Relaxed structures: P63/mmc Ti2AlN(0001) on C2/c Bi2Se3O10(100)

15 cells of Ti2AlN(0001) on 2 of Bi2Se3O10(100), with [7-2-50] along [011]; the film is strained by +3.9% and −0.3% in the plane and −0.9% along its normal. The learned potential PET-MAD placed the film on the substrate, for up to three pairs of terminations. DFT then relaxed up to 6 Å on each side of the interface, with the rest of the substrate held and the rest of the film rigid, and the same atoms of each slab alone.

The interface (30 Al, 24 Bi, 30 N, 120 O, 36 Se and 60 Ti atoms), relaxed in r2SCAN+rVV10:
300
Lattice="7.4169 8.0286 0 -7.4169 8.0286 0 0 0 48" pbc="T T F"
O 2.731 4.581 6.671
O 2.731 12.61 6.671
O -2.591 6.294 7.194
O 4.825 6.294 7.194
Se -3.369 4.921 7.528
Se 4.048 4.921 7.528
O -2.362 3.587 7.743
O -2.362 11.616 7.743
O -1.364 9.428 8.96
O 6.053 9.428 8.96
Se 0.421 3.93 9.083
Se -0.801 7.856 9.124
Se 6.616 7.856 9.124
Se 0.421 11.959 9.083
O -3.834 4.991 9.207
O 3.583 4.991 9.207
O 0.79 5.569 9.339
O 0.79 13.597 9.339
Bi -2.772 10.926 9.924
Bi 4.644 10.926 9.924
O 1.563 3.025 9.964
Bi -4.884 6.809 10.026
Bi 2.533 6.809 10.026
O 1.562 11.053 9.964
O -1.971 7.113 10.136
O 5.446 7.113 10.136
O -0.86 3.883 10.298
O -6.937 8.057 10.329
O 0.48 8.057 10.329
O -0.86 11.911 10.298
O -4.54 8.808 11.592
O 2.877 8.808 11.592
O -2.9 4.747 11.771
O 2.052 5.735 11.815
O -2.019 9.657 11.84
O 5.398 9.657 11.84
O -2.9 12.776 11.771
O 2.052 13.764 11.815
Bi 0.954 1.98 11.911
Bi 0.954 10.009 11.911
Bi -1.128 6.097 11.977
Bi -1.128 14.125 11.977
O 2.705 3.248 12.592
O 2.705 11.277 12.592
Se -4.264 4.854 12.829
Se 3.153 4.854 12.829
O -2.827 7.267 12.78
O 4.59 7.267 12.78
Se -3.213 8.935 12.78
Se 4.204 8.935 12.78
O 0.087 3.872 13.249
O -0.088 7.886 13.249
O 0.087 11.901 13.249
O -0.088 15.915 13.249
O -1.726 5.327 14.363
O -5.691 9.341 14.363
O 1.726 9.341 14.363
O -1.726 13.355 14.363
Se -0.836 3.958 14.621
Se -6.581 7.972 14.621
Se 0.836 7.972 14.621
Se -0.836 11.986 14.621
O -1.726 2.588 14.88
O -5.691 6.603 14.88
O 1.726 6.603 14.88
O -1.726 10.617 14.88
O 0.087 4.043 15.994
O -0.088 8.057 15.994
O 7.329 8.057 15.994
O 0.087 12.072 15.994
Se -3.155 6.973 16.41
Se 4.262 6.973 16.41
Se -4.262 10.987 16.41
Se 3.155 10.987 16.41
O 2.772 4.617 16.467
O -2.772 8.631 16.467
O 4.645 8.632 16.467
O 2.772 12.646 16.467
Bi -1.08 1.843 17.275
Bi 1.079 5.857 17.275
Bi -1.08 9.871 17.275
Bi 1.08 13.886 17.275
O 1.956 2.198 17.371
O -1.956 6.212 17.371
O 5.461 6.212 17.371
O 1.956 10.227 17.371
O -4.435 7.047 17.624
O 2.982 7.047 17.624
O -2.982 11.062 17.624
O 4.435 11.062 17.624
O -0.726 3.907 18.886
O -6.691 7.921 18.886
O 0.726 7.921 18.886
O -0.726 11.935 18.886
O 1.752 4.742 19.14
O -1.752 8.756 19.14
O 5.665 8.756 19.14
O 1.752 12.771 19.14
Bi -2.629 5.097 19.235
Bi -4.788 9.112 19.235
Bi 2.629 9.112 19.235
Bi -2.629 13.126 19.235
O 0.937 2.323 20.044
O -0.937 6.337 20.044
O 0.937 10.351 20.044
O -0.937 14.366 20.044
Se 0.554 3.981 20.1
Se -0.554 7.996 20.1
Se 6.863 7.996 20.1
Se 0.554 12.01 20.1
O -3.621 6.911 20.516
O 3.796 6.911 20.516
O -3.796 10.925 20.516
O 3.621 10.925 20.516
O -1.983 4.352 21.63
O -5.434 8.366 21.63
O 1.982 8.366 21.63
O -1.983 12.38 21.63
Se -4.545 6.997 21.889
Se 2.872 6.997 21.889
Se -2.872 11.011 21.889
Se 4.545 11.011 21.889
O 1.982 5.627 22.148
O -1.983 9.642 22.148
O 5.434 9.642 22.148
O 1.982 13.656 22.148
O -3.621 7.082 23.261
O 3.796 7.082 23.261
O -3.796 11.097 23.261
O 3.621 11.097 23.261
O -0.883 7.578 23.575
Se 0.572 10.054 23.6
Se -0.366 5.983 23.735
Se 0.423 2.13 23.781
Se -0.637 14.314 23.842
O 1.065 11.603 23.944
O 0.861 3.668 24.287
O -1.502 12.919 24.277
O 1.699 9.001 24.426
Bi -2.533 8.794 24.545
Bi 2.784 13.027 24.515
O -1.65 5.191 24.586
Bi 4.207 8.815 24.728
O -5.962 9.08 24.676
O -1.001 2.16 24.785
O 6.088 7.484 24.848
O -0.622 9.974 24.88
O 0.773 14.142 24.854
Bi 3.281 5.139 25.093
O 0.708 6.134 25.142
O 3.092 7.244 25.891
O -4.244 6.864 26.023
O -2.912 3.29 26.174
Bi -0.73 3.887 26.155
O -1.709 7.722 26.337
Bi 1.179 8.018 26.34
O -2.683 10.518 26.272
Bi -1.015 12.058 26.328
O 2.306 3.582 26.486
Bi -6.268 8.021 26.496
O 2.115 12.269 26.617
O 4.715 5.132 26.675
O 2.712 9.7 26.841
Se -2.867 6.703 27.191
O -0.131 1.772 27.402
O -4.656 9.183 27.363
Se -3.998 10.742 27.424
Se 3.222 11.226 27.353
Se 4.436 8.219 28.946
Se 2.804 5.369 28.993
Se -0.198 10.642 28.954
Ti -0.215 1.721 29.161
O 0.07 15.972 29.596
O 1.345 2.584 29.708
O -1.62 2.868 29.651
O -0.189 5.4 29.732
O 1.278 8.02 29.726
O -1.532 13.447 29.739
O 1.43 13.465 29.75
O -3.084 5.455 29.785
O -3.141 8.929 29.768
Ti -0.035 7.024 30.73
Ti -3.088 7.206 30.677
Ti 2.832 7.223 30.717
Ti 5.911 7.161 30.73
Ti -0.092 12.563 30.706
Ti -3.007 12.658 30.737
Ti 1.299 4.392 30.767
Ti -1.596 4.495 30.787
Ti -6.087 7.078 30.814
Ti 1.353 9.713 30.761
Ti -4.626 9.769 30.814
Ti -1.695 9.762 30.836
Ti 4.487 9.881 30.804
Ti 2.872 12.628 30.778
N 2.839 3.566 31.877
N 1.363 6.253 31.936
N 4.346 6.275 31.895
N -0.108 8.948 31.927
N 2.877 8.959 31.911
N -1.587 11.607 31.895
N 1.387 11.606 31.906
N -3.073 3.609 31.951
N -0.128 3.665 32.017
N -4.539 6.239 31.982
N -1.6 6.267 31.971
N -5.986 8.891 32.012
N 5.799 8.933 31.954
N -0.082 14.299 31.975
N -3.089 8.928 32.182
Ti 7.31 8.105 33.043
Ti -0.106 10.729 33.047
Ti -1.561 2.693 33.074
Ti 1.348 2.673 33.052
Ti -3.06 5.378 33.112
Ti -0.109 5.406 33.133
Ti 2.853 5.356 33.051
Ti -4.542 8.01 33.136
Ti -1.556 8.041 33.096
Ti 4.316 8.025 33.062
Ti 1.377 8.052 33.092
Ti 2.86 10.718 33.06
Ti -3.089 10.769 33.068
Ti -1.58 13.392 33.082
Ti 1.372 13.372 33.117
Al -0.105 1.772 35.307
Al -1.589 4.448 35.307
Al 1.378 4.448 35.307
Al -6.039 7.124 35.307
Al -3.072 7.124 35.307
Al -0.105 7.124 35.307
Al 2.861 7.124 35.307
Al 5.828 7.124 35.307
Al -4.555 9.8 35.307
Al -1.589 9.8 35.307
Al 1.378 9.8 35.307
Al 4.345 9.8 35.307
Al -3.072 12.477 35.307
Al -0.105 12.477 35.307
Al 2.861 12.477 35.307
Ti -1.587 2.678 37.498
Ti 1.38 2.678 37.498
Ti -3.07 5.354 37.498
Ti -0.103 5.354 37.498
Ti 2.863 5.354 37.498
Ti -4.553 8.03 37.498
Ti -1.587 8.03 37.498
Ti 1.38 8.03 37.498
Ti 4.347 8.03 37.498
Ti 7.314 8.03 37.498
Ti -3.07 10.706 37.498
Ti -0.103 10.706 37.498
Ti 2.863 10.706 37.498
Ti -1.587 13.382 37.498
Ti 1.38 13.382 37.498
N -3.07 3.571 38.634
N -0.103 3.571 38.634
N 2.864 3.571 38.634
N -4.553 6.247 38.634
N -1.586 6.247 38.634
N 1.38 6.247 38.634
N 4.347 6.247 38.634
N -6.036 8.923 38.634
N -3.07 8.924 38.634
N -0.103 8.924 38.634
N 2.864 8.923 38.634
N 5.831 8.924 38.634
N -1.586 11.6 38.634
N 1.38 11.6 38.634
N -0.103 14.276 38.634
Ti -0.101 1.79 39.788
Ti -1.585 4.466 39.788
Ti 1.382 4.466 39.788
Ti -6.035 7.143 39.788
Ti -3.068 7.143 39.788
Ti -0.101 7.143 39.788
Ti 2.866 7.143 39.788
Ti 5.832 7.143 39.788
Ti -4.551 9.819 39.788
Ti -1.585 9.819 39.788
Ti 1.382 9.819 39.788
Ti 4.349 9.819 39.788
Ti -3.068 12.495 39.788
Ti -0.101 12.495 39.788
Ti 2.866 12.495 39.788
Al -1.576 2.706 42.005
Al 1.391 2.706 42.005
Al -3.059 5.383 42.005
Al -0.093 5.383 42.005
Al 2.874 5.383 42.005
Al -4.543 8.059 42.005
Al -1.576 8.059 42.005
Al 1.391 8.059 42.005
Al 4.358 8.059 42.005
Al 7.324 8.059 42.005
Al -3.059 10.735 42.005
Al -0.093 10.735 42.005
Al 2.874 10.735 42.005
Al -1.576 13.411 42.005
Al 1.391 13.411 42.005

The strained slab of P63/mmc Ti2AlN(0001) alone (30 Al, 30 N and 60 Ti atoms), relaxed in r2SCAN+rVV10:
120
Lattice="7.4169 8.0286 0 -7.4169 8.0286 0 0 0 25.6" pbc="T T F"
Ti 0.366 1.644 7.197
Ti -1.118 4.32 7.197
Ti 1.849 4.32 7.197
Ti -5.568 6.997 7.197
Ti -2.601 6.997 7.197
Ti 0.366 6.997 7.197
Ti 3.332 6.997 7.197
Ti 6.299 6.997 7.197
Ti -4.085 9.673 7.197
Ti -1.118 9.673 7.197
Ti 1.849 9.673 7.197
Ti 4.816 9.673 7.197
Ti -2.601 12.349 7.197
Ti 0.366 12.349 7.197
Ti 3.332 12.349 7.197
N -2.601 3.427 8.303
N 0.366 3.427 8.303
N -4.084 6.103 8.303
N -1.118 6.103 8.303
N 1.849 6.103 8.303
N 4.816 6.103 8.303
N -5.568 8.779 8.303
N -2.601 8.779 8.303
N 0.366 8.779 8.303
N 3.332 8.779 8.303
N 6.299 8.779 8.303
N -4.084 11.455 8.303
N -1.118 11.455 8.303
N 1.849 11.455 8.303
N 0.366 14.131 8.303
Ti -1.118 2.535 9.454
Ti 1.849 2.535 9.454
Ti -2.601 5.211 9.454
Ti 0.366 5.211 9.454
Ti 3.332 5.211 9.454
Ti -7.051 7.888 9.454
Ti -4.084 7.888 9.454
Ti -1.118 7.888 9.454
Ti 1.849 7.888 9.454
Ti 4.816 7.888 9.454
Ti -2.601 10.564 9.454
Ti 0.366 10.564 9.454
Ti 3.332 10.564 9.454
Ti -1.118 13.24 9.454
Ti 1.849 13.24 9.454
Al 0.365 1.615 11.683
Al -1.118 4.291 11.683
Al 1.849 4.291 11.683
Al -5.568 6.967 11.683
Al -2.602 6.967 11.683
Al 0.365 6.967 11.683
Al 3.332 6.967 11.683
Al 6.299 6.967 11.683
Al -4.085 9.644 11.683
Al -1.118 9.644 11.683
Al 1.849 9.644 11.683
Al 4.815 9.644 11.683
Al -2.602 12.32 11.683
Al 0.365 12.32 11.683
Al 3.332 12.32 11.683
Ti -1.116 2.521 13.873
Ti 1.85 2.521 13.873
Ti -2.6 5.197 13.873
Ti 0.367 5.197 13.873
Ti 3.334 5.197 13.873
Ti -7.05 7.873 13.873
Ti -4.083 7.873 13.873
Ti -1.116 7.873 13.873
Ti 1.851 7.873 13.873
Ti 4.817 7.873 13.873
Ti -2.6 10.549 13.873
Ti 0.367 10.549 13.873
Ti 3.334 10.549 13.873
Ti -1.116 13.226 13.873
Ti 1.85 13.226 13.873
N -2.599 3.414 15.01
N 0.368 3.414 15.01
N -4.083 6.09 15.01
N -1.116 6.09 15.01
N 1.851 6.09 15.01
N 4.818 6.09 15.01
N -5.566 8.767 15.01
N -2.599 8.767 15.01
N 0.368 8.767 15.01
N 3.334 8.767 15.01
N 6.301 8.767 15.01
N -4.083 11.443 15.01
N -1.116 11.443 15.01
N 1.851 11.443 15.01
N 0.368 14.119 15.01
Ti 0.369 1.633 16.164
Ti -1.114 4.31 16.164
Ti 1.853 4.31 16.164
Ti -5.564 6.986 16.164
Ti -2.597 6.986 16.164
Ti 0.369 6.986 16.164
Ti 3.336 6.986 16.164
Ti 6.303 6.986 16.164
Ti -4.081 9.662 16.164
Ti -1.114 9.662 16.164
Ti 1.853 9.662 16.164
Ti 4.819 9.662 16.164
Ti -2.597 12.338 16.164
Ti 0.369 12.338 16.164
Ti 3.336 12.338 16.164
Al -1.105 2.549 18.38
Al 1.861 2.549 18.38
Al -2.589 5.226 18.38
Al 0.378 5.226 18.38
Al 3.345 5.226 18.38
Al -7.039 7.902 18.38
Al -4.072 7.902 18.38
Al -1.105 7.902 18.38
Al 1.861 7.902 18.38
Al 4.828 7.902 18.38
Al -2.589 10.578 18.38
Al 0.378 10.578 18.38
Al 3.345 10.578 18.38
Al -1.105 13.254 18.38
Al 1.861 13.254 18.38
